Relaxed crystal structures

U5N6S4 (I4/mmm), relaxed in r2SCAN:
{"group": "I4/mmm", "cell": {"a": 3.758, "c": 32.13}, "sites": [["U", "2a", 0, 0, 0], ["U", "4e", 0, 0, 0.4214], ["U", "4e", 0, 0, 0.2112], ["N", "8g", 0, 0.5, 0.0414], ["N", "4d", 0, 0.5, 0.25], ["S", "4e", 0, 0, 0.117], ["S", "4e", 0, 0, 0.3273]]}
